Hexagonal RbBaAs from first principles

This crystal was derived from KBaAs (P63/mmc; itself a constructed crystal) by replacing K by Rb.

How was it computed?
HSE06: hybrid DFT (VASP), gave the structure
G0W0@HSE06: many-body GW (VASP), at the HSE06 geometry
r2SCAN: meta-GGA DFT (VASP), relaxed for itself

Computing times, on virtual CPUs of a shared Intel Xeon server
Method | k-points | One run
HSE06 (VASP) | 4×4×3 | 5.4 min on 6 CPUs
r2SCAN (VASP) | 5×5×4 | 3.3 min on 1 CPU
sX-LDA (VASP) | 3×3×2 | 7.9 min on 1 CPU
G0W0@HSE06 (VASP) | 3×3×2 | 20 min on 16 CPUs
evGW@r2SCAN (VASP) | 3×3×2 | 16 min on 16 CPUs
One run is the wall time to compute the 6-atom cell from scratch, at fixed geometry with those k-points, plus any analysis of its bands, orbitals and charges, which differs between methods. Semilocal runs correct the energies, forces and stresses of HSE06 (VASP) for a coarse k-mesh, and a single run's time leaves them out.

A machine-learned potential finds that this structure, once disturbed, distorts and gains at least 18 meV per atom. The G0W0@HSE06 gap is rough, as its basis and k-mesh aren't fully converged.

Where are the atoms?
Hexagonal, P63/mmc (No. 194), with a = 5.781 Å, c = 7.237 Å
Rb 2a (0, 0, 0)
As 2d (2/3, 1/3, 1/4)
Ba 2c (1/3, 2/3, 1/4)

What does the calculation predict?
Property | Method and value
Band gap (eV) | HSE06 gives 1.21, G0W0@HSE06 gives 1.50, r2SCAN gives 0.99
Formation energy (eV/atom) | HSE06 gives −0.858, r2SCAN gives −0.966
Volume per atom (Å³) | HSE06 gives 34.91, r2SCAN gives 34.82
Harmonic-mean electron mass (m_e) | r2SCAN gives 0.327

In HSE06 the gap is indirect; the valence edge is mainly As p. evGW@r2SCAN tends to overestimate gaps. The self-consistent evGW@r2SCAN in the program VASP gives a band gap of 1.56 eV. Local-orbital LDA in the program SIESTA disagrees on the harmonic-mean electron mass, giving 0.135 m_e. All-electron LDA in the program FLEUR disagrees on the band gap, giving 0.43 eV.

What is known of its stability?
At 0 K, PBEsol in the program VASP finds no imaginary vibration at the zone centre, though the machine-learned potential PET-OMat-S finds it unstable, with imaginary vibration in a supercell of 48 atoms (down to 27i cm⁻¹).